Relaxed structures from a DFT study of these cases:
- (cyclopentadienyl)trimethoxohafnium adsorbed on a full inhibitor layer of acetic acid (bound by AcOH + OH* → C2H3O2* + H2O; 3.4 per nm²) on amorphous SiO2 with 4.1 OH per nm²
- the reaction O-H* + HfCp(OMe)3 → O-Hf(C5H5)(OMe)2* + MeOH (HfCp(OMe)3 = (cyclopentadienyl)trimethoxohafnium) at a full inhibitor layer of acetic acid (bound by AcOH + OH* → C2H3O2* + H2O; 3.4 per nm²) on amorphous SiO2 with 4.1 OH per nm²
- the reaction [C2H3O2]* + HfCp(OMe)3 → OMe* + [C2H3O2]Hf(C5H5)(OMe)2 (HfCp(OMe)3 = (cyclopentadienyl)trimethoxohafnium) at a full inhibitor layer of acetic acid (bound by AcOH + OH* → C2H3O2* + H2O; 3.4 per nm²) on amorphous SiO2 with 4.1 OH per nm²
- (cyclopentadienyl)trimethoxohafnium adsorbed on a full inhibitor layer of acetic acid (bound by AcOH + OH* → C2H3O2* + H2O; 3.4 per nm²), less one molecule per cell, on amorphous SiO2 with 4.1 OH per nm²
- the reaction O-H* + HfCp(OMe)3 → O-Hf(C5H5)(OMe)2* + MeOH (HfCp(OMe)3 = (cyclopentadienyl)trimethoxohafnium) at a full inhibitor layer of acetic acid (bound by AcOH + OH* → C2H3O2* + H2O; 3.4 per nm²), less one molecule per cell, on amorphous SiO2 with 4.1 OH per nm²
- the reaction [C2H3O2]* + HfCp(OMe)3 → OMe* + [C2H3O2]Hf(C5H5)(OMe)2 (HfCp(OMe)3 = (cyclopentadienyl)trimethoxohafnium) at a full inhibitor layer of acetic acid (bound by AcOH + OH* → C2H3O2* + H2O; 3.4 per nm²), less one molecule per cell, on amorphous SiO2 with 4.1 OH per nm²

They can include metastable forms and reference structures, such as a clean host or a free molecule. Learned potentials proposed many of the starting structures, and made any amorphous part.

A slab (C18H36HfO68Si29), relaxed in r2SCAN+rVV10 with the first 34 atoms held:
152
Lattice="12.0481 0 0 -0.1842 12.0409 0 0 0 30" pbc="T T F"
H 6.495 8.504 6
H 1.397 2.37 6.221
H 5.891 4.253 6.189
H 11.44 11.547 6.235
O 0.269 11.591 6.618
O 0.771 2.226 6.933
O 8.161 3.645 7.092
H 10.633 4.226 7.212
Si 6.606 3.958 7.436
Si 6.571 8.685 7.449
Si 0.771 0.764 7.654
O 7.192 10.182 7.744
H 2.94 4.14 7.884
Si 9.444 3.98 8.027
O 5.941 2.668 8.148
O 7.549 7.546 8.092
O 5.076 8.57 8.086
O 2.237 0.405 8.21
O 6.488 5.182 8.481
O 9.145 0.083 8.704
O 11.695 0.874 8.784
O 9.067 5.368 8.81
O 3.884 10.753 8.875
O 9.703 2.679 8.951
Si 7.654 6.183 8.968
Si 7.948 10.878 9.001
Si 3.326 0.06 9.346
Si 10.2 1.178 9.301
Si 4.285 9.267 9.312
O 8.806 9.659 9.647
O 2.968 8.441 9.835
O 6.863 11.426 10.101
O 5.329 9.28 10.562
O 2.308 11.819 10.685
Si 3.001 4.297 9.33
O 2.991 5.891 9.483
O 4.473 1.164 9.659
Si 5.352 2.52 9.656
O 4.373 3.749 9.988
O 1.793 3.571 10.131
O 7.302 6.461 10.517
Si 2.839 7.027 10.591
O 6.544 2.645 10.76
O 10.339 1.104 10.908
Si 9.201 9.474 11.214
O 1.411 6.799 11.324
O 10.687 9.998 11.479
O 11.746 3.283 11.573
O 4.133 7.041 11.589
Si 1.319 3.313 11.663
O 9.003 7.963 11.738
Si 7.108 11.481 11.711
O 9.052 3.175 11.766
Si 10.468 2.37 11.926
Si 4.969 8.409 11.925
Si 7.605 2.461 11.962
Si 7.661 7.082 11.956
Si 2.004 0.293 12.135
O 7.906 0.879 12.072
O 8.194 10.372 12.091
O 1.975 1.925 12.211
O 0.314 11.816 12.299
O 6.405 7.956 12.527
O 1.761 4.577 12.603
O 5.881 11.251 12.745
Si 1.218 6.103 12.794
Si 11.425 10.615 12.777
O 4.002 9.245 12.907
O 7.957 5.915 13.027
O 2.775 11.61 13.22
O 0.234 9.368 13.339
O 10.744 1.829 13.421
O 7.059 2.859 13.443
O 11.747 6.076 13.392
O 1.955 7.222 13.735
O 10.35 11.252 13.842
Si 3.351 10.295 13.967
H 5.653 4.728 14.12
H 5.065 6.368 14.319
Si 10.249 0.699 14.447
Si 1.144 8.5 14.359
Si 5.896 11.364 14.384
Si 8.555 5.715 14.508
O 9.189 4.243 14.63
O 6.148 0.865 14.8
O 8.716 1.073 14.802
Si 7.346 1.935 14.756
C 5.221 5.421 14.843
O 9.69 6.838 14.828
Si 11.273 6.531 14.89
O 2.262 9.527 14.892
O 7.167 10.462 14.931
O 4.532 10.753 14.959
O 0.999 0.338 15.204
H 4.271 5.046 15.216
O 1.478 4.848 15.425
O 0.065 7.837 15.388
H 9.372 3.931 15.548
H 3.102 2.867 15.676
O 7.424 5.998 15.666
H 9.466 9.631 15.737
O 10.97 0.749 15.935
O 11.437 5.347 16.036
C 6.161 5.656 15.974
C 0.218 0.385 16.121
O 7.17 2.843 16.103
H 3.017 7.04 16.059
H 4.747 2.47 16.217
C 0.539 4.632 16.156
C 7.599 10.531 16.225
H 8.289 8.537 16.424
C 8.688 9.551 16.498
C 3.737 2.713 16.558
O 7.123 11.304 17.017
H 3.358 1.836 17.1
H 1.215 2.854 17.068
O 9.115 3.265 17.121
O 5.866 5.629 17.15
C 3.074 7.258 17.115
C 7.954 2.93 17.212
C 0.486 3.636 17.257
H 11.526 3.247 17.38
O 3.739 3.841 17.371
H 5.131 8.084 17.365
C 0.522 0.026 17.536
H 9.092 9.714 17.493
H 1.596 0.021 17.697
H -0.045 11.059 17.719
C 4.184 7.807 17.802
H 1.063 6.644 17.87
C 2.046 7.042 18.068
H 0.018 0.699 18.228
H 0.789 4.138 18.185
H 6.841 1.59 18.384
C 7.227 2.61 18.46
H 6.365 3.277 18.562
Hf 3.86 5.362 18.558
C 3.855 7.899 19.171
H 7.883 2.714 19.318
C 2.534 7.43 19.335
H 7.286 5.649 19.44
H 2.597 2.546 19.476
O 2.478 4.601 19.763
O 5.333 5.096 19.798
H 4.509 8.248 19.957
C 2.558 3.299 20.278
C 6.566 5.548 20.262
H 2.009 7.321 20.27
H 6.471 6.525 20.752
H 1.682 3.089 20.903
H 3.456 3.169 20.898
H 6.977 4.845 20.996

A slab (C18H36HfO68Si29), relaxed in r2SCAN+rVV10 with the first 34 atoms held:
152
Lattice="12.0481 0 0 -0.1842 12.0409 0 0 0 30" pbc="T T F"
H 6.495 8.504 6
H 1.397 2.37 6.221
H 5.891 4.253 6.189
H 11.44 11.547 6.236
O 0.269 11.591 6.618
O 0.771 2.226 6.933
O 8.161 3.645 7.092
H 10.633 4.226 7.212
Si 6.606 3.958 7.436
Si 6.571 8.685 7.449
Si 0.771 0.764 7.654
O 7.192 10.182 7.744
H 2.94 4.14 7.884
Si 9.444 3.98 8.027
O 5.941 2.668 8.148
O 7.549 7.546 8.092
O 5.076 8.57 8.086
O 2.237 0.405 8.21
O 6.488 5.182 8.481
O 9.145 0.083 8.704
O 11.695 0.874 8.784
O 9.067 5.368 8.81
O 3.884 10.753 8.875
O 9.703 2.679 8.951
Si 7.654 6.183 8.968
Si 7.948 10.878 9.001
Si 3.326 0.06 9.346
Si 10.2 1.178 9.301
Si 4.285 9.267 9.312
O 8.806 9.659 9.647
O 2.968 8.441 9.835
O 6.863 11.426 10.101
O 5.329 9.28 10.562
O 2.308 11.819 10.685
Si 3.005 4.295 9.33
O 2.993 5.889 9.475
O 4.471 1.165 9.659
Si 5.354 2.519 9.657
O 4.378 3.751 9.988
O 1.8 3.569 10.137
O 7.305 6.46 10.516
Si 2.84 7.024 10.584
O 6.542 2.638 10.765
O 10.336 1.104 10.908
Si 9.196 9.483 11.218
O 1.405 6.788 11.306
O 10.677 10.009 11.502
O 11.747 3.277 11.57
O 4.132 7.033 11.582
Si 1.32 3.306 11.667
O 9.008 7.969 11.734
Si 7.103 11.492 11.708
O 9.048 3.182 11.758
Si 10.462 2.374 11.921
Si 4.97 8.4 11.923
Si 7.602 2.468 11.972
Si 7.67 7.083 11.95
Si 1.998 0.283 12.137
O 7.909 0.884 12.088
O 8.178 10.374 12.091
O 1.973 1.917 12.219
O 0.301 11.823 12.306
O 6.407 7.946 12.522
O 1.752 4.573 12.612
O 5.854 11.275 12.718
Si 1.207 6.102 12.777
Si 11.409 10.632 12.802
O 3.994 9.238 12.894
O 7.988 5.92 13.014
O 2.75 11.584 13.227
O 10.724 1.846 13.423
O 7.065 2.886 13.448
O 11.743 6.064 13.392
O 0.213 9.389 13.384
O 1.938 7.223 13.714
H 5.34 5.357 13.841
O 10.324 11.278 13.855
Si 3.348 10.273 13.968
Si 1.138 8.492 14.367
Si 5.868 11.393 14.354
Si 10.223 0.727 14.456
Si 8.532 5.715 14.517
O 9.167 4.242 14.651
O 6.151 0.884 14.775
Si 7.328 1.977 14.779
C 5.036 5.661 14.846
H 4.069 6.156 14.813
O 8.705 1.118 14.852
Si 11.276 6.511 14.895
O 9.694 6.813 14.863
O 2.277 9.491 14.909
O 7.182 10.498 14.854
O 4.53 10.755 14.942
O 0.966 0.177 15.242
H 4.973 4.746 15.44
C 6.072 6.561 15.429
O 0.076 7.81 15.402
O 1.557 4.881 15.536
H 9.382 3.927 15.555
O 7.306 5.96 15.569
H 9.41 9.63 15.686
O 5.907 7.687 15.808
O 10.975 0.796 15.931
O 11.461 5.311 16.022
C 0.188 0.35 16.146
O 7.039 2.873 16.121
C 0.582 4.65 16.207
C 7.488 10.424 16.153
H 3.098 1.218 16.323
H 4.41 2.402 16.3
H 8.275 8.51 16.424
C 8.642 9.539 16.454
C 3.904 1.657 16.925
O 6.84 11.034 16.981
O 8.99 3.307 17.14
H 11.604 3.094 17.232
C 7.776 3.286 17.174
O 4.795 0.676 17.344
H 1.356 3.002 17.3
C 0.488 3.654 17.313
H 9.034 9.758 17.443
C 0.463 0.074 17.588
H 1.536 0.044 17.763
H 9.291 0.256 17.836
H 3.469 2.18 17.79
H 5.159 9.021 17.827
H -0.146 11.136 17.827
H 6.399 4.664 17.958
H 12.023 0.804 18.23
C 6.936 3.773 18.298
H 0.45 4.192 18.263
H 6.195 3.024 18.583
C 5.169 9.509 18.791
Hf 5.655 12.011 18.812
C 9.004 0.424 18.882
O 7.651 0.721 19
H 3.066 10.204 19.009
H 7.565 4.024 19.146
H 9.611 1.261 19.252
H 7.291 9.309 19.436
C 4.066 10.139 19.414
H 9.092 11.57 19.462
C 6.291 9.664 19.638
O 5.148 1.433 19.939
C 4.507 10.678 20.645
C 5.883 10.384 20.784
C 5.549 1.924 21.181
H 6.637 2.08 21.214
H 3.908 11.248 21.337
H 5.058 2.882 21.387
H 6.516 10.685 21.606
H 5.288 1.233 21.996

A slab (C18H36HfO68Si29), relaxed in r2SCAN+rVV10 with the first 34 atoms held:
152
Lattice="12.0481 0 0 -0.1842 12.0409 0 0 0 30" pbc="T T F"
H 6.495 8.504 6
H 1.397 2.37 6.221
H 5.891 4.253 6.189
H 11.44 11.547 6.236
O 0.269 11.591 6.618
O 0.771 2.226 6.933
O 8.161 3.645 7.092
H 10.633 4.226 7.212
Si 6.606 3.958 7.436
Si 6.571 8.685 7.449
Si 0.771 0.764 7.654
O 7.192 10.182 7.744
H 2.94 4.14 7.884
Si 9.444 3.98 8.027
O 5.941 2.668 8.148
O 7.549 7.546 8.092
O 5.076 8.57 8.086
O 2.237 0.405 8.21
O 6.488 5.182 8.481
O 9.145 0.083 8.704
O 11.695 0.874 8.784
O 9.067 5.368 8.81
O 3.884 10.753 8.875
O 9.703 2.679 8.951
Si 7.654 6.183 8.968
Si 7.948 10.878 9.001
Si 3.326 0.06 9.346
Si 10.2 1.178 9.301
Si 4.285 9.267 9.312
O 8.806 9.659 9.647
O 2.968 8.441 9.835
O 6.863 11.426 10.101
O 5.329 9.28 10.562
O 2.308 11.819 10.685
Si 3.001 4.295 9.333
O 2.987 5.889 9.481
O 4.472 1.165 9.66
Si 5.354 2.52 9.658
O 4.375 3.75 9.988
O 1.797 3.572 10.146
O 7.294 6.465 10.509
Si 2.844 7.026 10.59
O 6.541 2.643 10.77
O 10.334 1.104 10.91
Si 9.208 9.482 11.211
O 1.413 6.792 11.323
O 10.695 9.999 11.486
O 11.747 3.273 11.588
O 4.138 7.035 11.584
Si 1.322 3.304 11.677
O 9.014 7.968 11.719
Si 7.107 11.481 11.711
O 9.046 3.175 11.781
Si 10.461 2.367 11.931
Si 7.672 7.088 11.937
Si 4.974 8.403 11.927
Si 7.596 2.464 11.981
Si 2.006 0.281 12.14
O 7.897 0.88 12.09
O 8.203 10.38 12.088
O 1.979 1.915 12.223
O 0.311 11.816 12.309
O 6.416 7.954 12.518
O 1.755 4.568 12.627
O 5.873 11.236 12.731
Si 1.215 6.1 12.79
Si 11.421 10.616 12.789
O 3.993 9.238 12.895
O 8.001 5.916 12.986
O 2.762 11.586 13.229
O 10.72 1.835 13.434
O 11.751 6.063 13.406
O 0.228 9.372 13.368
O 7.052 2.869 13.459
O 1.952 7.207 13.74
H 5.596 5.183 13.812
O 10.335 11.259 13.845
Si 3.358 10.273 13.973
Si 1.151 8.491 14.368
Si 5.893 11.35 14.37
Si 10.216 0.701 14.451
Si 8.471 5.858 14.529
H 4.118 5.858 14.568
C 5.149 5.555 14.736
O 6.133 0.853 14.776
O 8.7 1.102 14.845
Si 7.311 1.945 14.776
O 8.979 4.369 14.835
O 9.695 6.905 14.806
Si 11.259 6.548 14.888
O 2.274 9.504 14.911
O 7.19 10.474 14.894
O 4.532 10.752 14.957
O 0.982 0.308 15.21
C 5.941 6.689 15.295
H 3.991 2.92 15.404
O 0.086 7.823 15.408
H 5.183 4.738 15.461
O 7.271 6.429 15.477
O 1.454 4.836 15.631
O 5.5 7.752 15.639
H 9.118 4.099 15.775
H 9.458 9.658 15.763
O 10.953 0.737 15.94
O 11.366 5.366 16.042
C 0.196 0.358 16.122
O 7.082 2.792 16.153
C 7.535 10.461 16.209
C 0.443 4.652 16.264
H 8.283 8.502 16.349
H 2.682 2.333 16.421
C 3.743 2.596 16.421
C 8.654 9.52 16.487
H 4.329 1.699 16.647
H 2.965 6.837 16.696
H 11.63 2.859 16.95
O 6.967 11.149 17.023
C 7.82 2.854 17.286
O 8.915 3.377 17.29
C 0.241 3.637 17.341
O 4.016 3.606 17.349
H 9.009 9.654 17.505
C 0.31 12.038 17.54
H 1.195 3.219 17.651
H -0.082 11.032 17.719
H 1.385 12.029 17.702
C 3.137 6.827 17.762
H 8.32 5.833 17.98
H 5.001 8.007 17.962
H 12.036 0.669 18.231
H 11.754 4.078 18.182
O 6.358 5.291 18.229
H 7.321 1.116 18.328
H 7.199 7.177 18.262
C 4.214 7.444 18.438
C 7.18 2.195 18.451
H 6.107 2.377 18.455
H 1.426 5.625 18.548
C 7.427 6.14 18.534
Hf 4.489 4.932 18.652
C 2.332 6.178 18.735
H 7.638 2.532 19.377
H 7.664 6.105 19.605
C 4.085 7.168 19.819
C 2.917 6.392 20.003
O 4.622 3.901 20.282
H 4.769 7.481 20.595
H 2.547 6.01 20.943
C 4.527 3.721 21.658
H 3.932 2.831 21.889
H 5.522 3.588 22.098
H 4.055 4.583 22.147

A slab (C18H36HfO68Si29), relaxed in r2SCAN+rVV10 with the first 34 atoms held:
152
Lattice="12.0481 0 0 -0.1842 12.0409 0 0 0 30" pbc="T T F"
H 6.495 8.504 6
H 1.397 2.37 6.221
H 5.891 4.253 6.189
H 11.44 11.547 6.235
O 0.269 11.591 6.618
O 0.771 2.226 6.933
O 8.161 3.645 7.092
H 10.633 4.226 7.212
Si 6.606 3.958 7.436
Si 6.571 8.685 7.449
Si 0.771 0.764 7.654
O 7.192 10.182 7.744
H 2.94 4.14 7.884
Si 9.444 3.98 8.027
O 5.941 2.668 8.148
O 7.549 7.546 8.092
O 5.076 8.57 8.086
O 2.237 0.405 8.21
O 6.488 5.182 8.481
O 9.145 0.083 8.704
O 11.695 0.874 8.784
O 9.067 5.368 8.81
O 3.884 10.753 8.875
O 9.703 2.679 8.951
Si 7.654 6.183 8.968
Si 7.948 10.878 9.001
Si 3.326 0.06 9.346
Si 10.2 1.178 9.301
Si 4.285 9.267 9.312
O 8.806 9.659 9.647
O 2.968 8.441 9.835
O 6.863 11.426 10.101
O 5.329 9.28 10.562
O 2.308 11.819 10.685
Si 3.015 4.307 9.326
O 3.031 5.901 9.459
O 4.473 1.164 9.66
Si 5.352 2.52 9.654
O 4.378 3.75 9.99
O 1.806 3.599 10.14
O 7.357 6.388 10.555
Si 2.844 7.024 10.576
O 6.541 2.655 10.762
O 10.326 1.09 10.909
Si 9.192 9.456 11.218
O 1.398 6.765 11.265
O 11.752 3.274 11.542
O 10.687 9.962 11.486
O 4.115 7.049 11.596
O 9.069 3.197 11.696
Si 1.323 3.321 11.663
O 8.991 7.952 11.745
Si 7.112 11.488 11.707
Si 10.469 2.379 11.889
Si 7.624 2.499 11.942
Si 4.963 8.415 11.926
Si 7.67 7.039 12.008
Si 1.969 0.288 12.121
O 7.869 0.905 12.107
O 8.217 10.4 12.087
O 1.965 1.924 12.206
O 0.266 11.837 12.267
O 6.403 7.958 12.477
O 1.724 4.58 12.628
O 5.866 11.211 12.7
Si 1.19 6.123 12.752
Si 11.404 10.621 12.771
O 4.009 9.259 12.919
O 7.938 6.001 13.228
O 2.691 11.567 13.208
O 11.718 6.122 13.341
O 10.688 1.886 13.414
O 7.195 2.984 13.441
O 0.221 9.413 13.397
O 1.946 7.248 13.662
O 10.318 11.29 13.816
H 5.175 6.1 13.924
Si 3.334 10.293 13.974
Si 5.841 11.415 14.325
Si 10.211 0.726 14.416
Si 1.157 8.496 14.357
O 6.079 0.958 14.575
Si 7.311 1.956 14.688
O 8.704 1.146 14.849
Si 8.227 6.38 14.823
Si 11.227 6.58 14.835
O 9.713 7.058 14.787
O 2.273 9.508 14.92
O 4.454 10.925 14.929
C 5.182 6.257 15.005
O 7.154 10.65 14.953
O 1.034 0.469 15.162
O 7.197 7.626 15.155
H 4.561 3.054 15.288
C 5.861 7.557 15.335
H 4.155 6.28 15.362
O 0.124 7.791 15.396
H 5.729 5.432 15.457
O 1.506 5.024 15.574
O 5.263 8.536 15.699
O 10.981 0.767 15.887
O 11.346 5.291 15.88
H 9.272 9.761 15.932
O 8.106 5.276 15.951
C 0.236 0.417 16.06
O 7.128 2.781 16.09
C 0.494 4.729 16.163
C 7.434 10.802 16.276
C 4.714 2.866 16.352
H 4.581 1.792 16.502
H 9.048 3.769 16.688
C 8.559 9.947 16.735
C 6.09 3.26 16.765
H 3.993 3.436 16.931
H 11.716 2.972 17.01
H 8.152 8.975 17.026
O 6.814 11.576 16.968
C 0.404 3.732 17.271
H 1.377 3.284 17.447
H 10.847 8.3 17.415
H 9.755 1.733 17.478
C 0.336 12.005 17.454
O 9.252 3.738 17.641
H 9.031 10.406 17.601
H -0.158 11.042 17.609
H 1.407 11.888 17.597
O 6.306 3.993 17.716
H 4.603 7.712 17.747
O 6.396 6.731 17.822
O 9.38 6.922 17.778
C 9.207 2.394 18.144
Hf 7.973 5.615 18.132
H 0.099 0.661 18.179
H 8.183 2.034 18.237
H 0.033 4.224 18.172
H 4.51 6.006 18.242
C 10.429 7.708 18.235
C 5.105 6.928 18.318
H 11.243 7.093 18.646
H 10.104 8.403 19.021
H 9.68 2.402 19.124
H 5.122 7.229 19.373
H 7.559 3.169 20.135
C 7.775 4.218 20.258
H 10.009 4.311 20.265
C 9.057 4.816 20.33
H 5.743 5.102 20.337
C 6.812 5.238 20.386
C 8.874 6.201 20.511
C 7.493 6.466 20.534
H 9.66 6.933 20.591
H 7.038 7.442 20.612

A slab (C17H32HfO67Si29), relaxed in r2SCAN+rVV10 with the first 34 atoms held:
146
Lattice="12.0481 0 0 -0.1842 12.0409 0 0 0 30" pbc="T T F"
H 6.495 8.504 6
H 1.397 2.37 6.221
H 5.891 4.253 6.189
H 11.44 11.547 6.235
O 0.269 11.591 6.618
O 0.771 2.226 6.933
O 8.161 3.645 7.092
H 10.633 4.226 7.212
Si 6.606 3.958 7.436
Si 6.571 8.685 7.449
Si 0.771 0.764 7.654
O 7.192 10.182 7.744
H 2.94 4.14 7.884
Si 9.444 3.98 8.027
O 5.941 2.668 8.148
O 7.549 7.546 8.092
O 5.076 8.57 8.086
O 2.237 0.405 8.21
O 6.488 5.182 8.481
O 9.145 0.083 8.704
O 11.695 0.874 8.784
O 9.067 5.368 8.81
O 3.884 10.753 8.875
O 9.703 2.679 8.951
Si 7.654 6.183 8.968
Si 7.948 10.878 9.001
Si 3.326 0.06 9.346
Si 10.2 1.178 9.301
Si 4.285 9.267 9.312
O 8.806 9.659 9.647
O 2.968 8.441 9.835
O 6.863 11.426 10.101
O 5.329 9.28 10.562
O 2.308 11.819 10.685
Si 3.011 4.297 9.324
O 3.033 5.892 9.447
O 4.475 1.161 9.661
Si 5.353 2.518 9.655
O 4.374 3.743 9.993
O 1.8 3.581 10.13
O 7.333 6.411 10.542
Si 2.85 7.016 10.563
O 6.542 2.65 10.762
O 10.324 1.092 10.912
O 1.404 6.757 11.245
Si 9.204 9.467 11.216
O 10.693 9.979 11.505
O 11.753 3.26 11.567
O 4.126 7.034 11.58
O 9.057 3.184 11.734
Si 1.326 3.309 11.659
O 8.992 7.96 11.733
Si 7.109 11.477 11.709
Si 10.462 2.369 11.912
Si 4.959 8.406 11.918
Si 7.607 2.486 11.959
Si 7.658 7.066 11.983
Si 1.985 0.281 12.133
O 7.857 0.893 12.114
O 8.223 10.4 12.086
O 1.974 1.918 12.216
O 0.288 11.824 12.31
O 6.399 7.972 12.494
O 1.751 4.576 12.603
Si 1.208 6.117 12.735
O 5.874 11.171 12.706
Si 11.39 10.631 12.809
O 3.984 9.234 12.901
O 7.928 6.003 13.172
O 2.728 11.581 13.229
O 11.74 6.101 13.319
O 10.678 1.878 13.438
O 7.131 2.953 13.448
O 0.175 9.408 13.451
O 1.945 7.267 13.63
O 10.293 11.305 13.836
Si 3.336 10.273 13.97
Si 5.873 11.348 14.338
Si 1.141 8.483 14.369
Si 10.176 0.736 14.453
H 5.607 5.739 14.481
H 4.28 6.922 14.512
O 6.067 0.889 14.598
Si 7.263 1.939 14.712
Si 8.265 6.332 14.749
H 4.594 3.18 14.831
Si 11.268 6.516 14.833
O 9.753 6.981 14.757
O 8.667 1.159 14.866
O 2.273 9.489 14.914
O 4.508 10.783 14.937
O 7.192 10.582 14.951
C 5.093 6.481 15.092
O 7.285 7.566 15.242
O 0.936 0.282 15.258
O 1.606 5.051 15.412
O 0.142 7.735 15.413
C 5.98 7.585 15.6
O 8.149 5.124 15.763
O 11.448 5.173 15.809
O 10.907 0.777 15.942
C 4.575 3.08 15.919
H 9.306 9.673 15.935
C 0.622 4.63 15.976
H 4.63 6.001 15.954
H 4.352 2.032 16.129
O 6.983 2.771 16.099
C 0.13 0.352 16.151
H 3.81 3.735 16.324
O 5.565 8.481 16.285
C 7.472 10.735 16.283
C 5.903 3.435 16.495
H 1.393 2.766 16.608
C 8.615 9.902 16.745
C 0.651 3.49 16.941
H 11.721 3.03 17.048
O 6.84 11.498 16.969
H 8.211 8.951 17.104
O 6.042 4.299 17.347
H 9.687 2.461 17.647
H 9.108 10.407 17.573
C 0.193 12.021 17.576
O 9.583 6.593 17.65
Hf 8.162 5.25 17.82
H 11.757 11.058 17.761
H 1.26 11.92 17.756
H 0.967 3.872 17.915
H 10.864 8.174 17.886
H 11.97 0.702 18.253
C 9.303 3.075 18.449
O 6.939 6.564 18.5
C 10.272 7.47 18.483
H 7.255 2.255 18.704
H 4.92 6.243 18.756
H 10.973 4.478 18.93
H 5.473 7.922 18.921
C 8.006 2.967 19.008
C 9.98 4.113 19.137
C 5.731 6.881 19.127
H 10.966 6.934 19.148
H 9.581 8.048 19.113
C 7.874 3.945 20.014
C 9.096 4.654 20.097
H 5.812 6.741 20.212
H 6.99 4.134 20.604
H 9.305 5.486 20.753

A slab (C10H22O65Si29), relaxed in r2SCAN+rVV10 with the first 34 atoms held:
126
Lattice="12.0481 0 0 -0.1842 12.0409 0 0 0 27.5" pbc="T T F"
H 6.495 8.504 6
H 1.397 2.37 6.221
H 5.891 4.253 6.189
H 11.44 11.547 6.235
O 0.269 11.591 6.618
O 0.771 2.226 6.933
O 8.161 3.645 7.092
H 10.633 4.226 7.212
Si 6.606 3.958 7.436
Si 6.571 8.685 7.449
Si 0.771 0.764 7.654
O 7.192 10.182 7.743
H 2.94 4.14 7.884
Si 9.444 3.98 8.027
O 5.941 2.668 8.148
O 7.549 7.546 8.092
O 5.076 8.57 8.086
O 2.237 0.405 8.21
O 6.488 5.182 8.481
O 9.145 0.083 8.704
O 11.695 0.874 8.784
O 9.067 5.368 8.81
O 3.884 10.753 8.875
O 9.703 2.679 8.951
Si 7.654 6.183 8.968
Si 7.948 10.878 9
Si 3.326 0.06 9.347
Si 10.2 1.178 9.301
Si 4.285 9.267 9.312
O 8.806 9.659 9.647
O 2.968 8.441 9.835
O 6.863 11.426 10.101
O 5.329 9.28 10.562
O 2.308 11.819 10.685
Si 3.004 4.296 9.329
O 3 5.891 9.475
O 4.473 1.164 9.66
Si 5.354 2.519 9.657
O 4.375 3.748 9.988
O 1.796 3.575 10.135
O 7.305 6.457 10.519
Si 2.843 7.025 10.584
O 6.543 2.644 10.764
O 10.339 1.105 10.908
Si 9.199 9.473 11.215
O 1.41 6.786 11.308
O 10.687 9.992 11.485
O 11.746 3.282 11.573
O 4.134 7.039 11.585
Si 1.319 3.31 11.665
O 9.005 7.962 11.736
Si 7.108 11.484 11.711
O 9.049 3.177 11.766
Si 10.465 2.372 11.924
Si 4.972 8.405 11.922
Si 7.603 2.463 11.967
Si 7.665 7.078 11.958
Si 1.999 0.287 12.134
O 7.908 0.881 12.071
O 8.193 10.373 12.091
O 1.972 1.919 12.213
O 0.307 11.816 12.296
O 6.409 7.958 12.522
O 1.758 4.571 12.613
O 5.879 11.262 12.746
Si 1.22 6.101 12.781
Si 11.424 10.613 12.781
O 4.006 9.243 12.904
O 7.968 5.922 13.033
O 2.76 11.594 13.224
O 10.74 1.83 13.42
O 7.056 2.861 13.448
O 11.753 6.07 13.39
O 0.24 9.375 13.353
O 1.958 7.22 13.715
O 10.344 11.251 13.843
Si 3.352 10.285 13.967
H 5.613 4.825 14.062
H 5.085 6.476 14.328
Si 10.234 0.698 14.437
Si 1.152 8.489 14.356
Si 5.89 11.375 14.384
Si 8.539 5.723 14.529
O 9.183 4.249 14.622
O 6.131 0.875 14.808
O 8.703 1.07 14.793
Si 7.336 1.938 14.763
C 5.196 5.503 14.809
O 9.699 6.829 14.848
Si 11.279 6.523 14.887
O 2.277 9.502 14.904
O 7.16 10.474 14.93
O 4.529 10.757 14.958
H 4.224 5.151 15.144
O 0.979 0.274 15.218
O 0.081 7.822 15.391
H 9.394 3.917 15.523
O 1.56 4.907 15.513
O 7.407 6.008 15.671
H 9.438 9.574 15.706
O 10.958 0.76 15.928
O 11.468 5.329 16.022
C 6.119 5.641 15.975
C 0.194 0.374 16.126
O 7.162 2.827 16.126
C 0.597 4.684 16.204
C 7.61 10.537 16.218
H 8.235 8.525 16.421
C 8.671 9.525 16.48
O 7.171 11.329 17.012
O 9.156 3.198 17.082
O 5.816 5.507 17.126
C 7.972 2.968 17.202
H 11.722 3.05 17.184
C 0.53 3.711 17.331
H 1.461 3.157 17.402
H 9.096 9.682 17.467
C 0.484 0.067 17.558
H 1.558 0.002 17.712
H -0.152 11.14 17.792
H 0.029 0.803 18.218
H 0.344 4.253 18.26
H 6.823 1.83 18.546
C 7.24 2.838 18.486
H 6.408 3.544 18.482
H 7.906 3.03 19.32
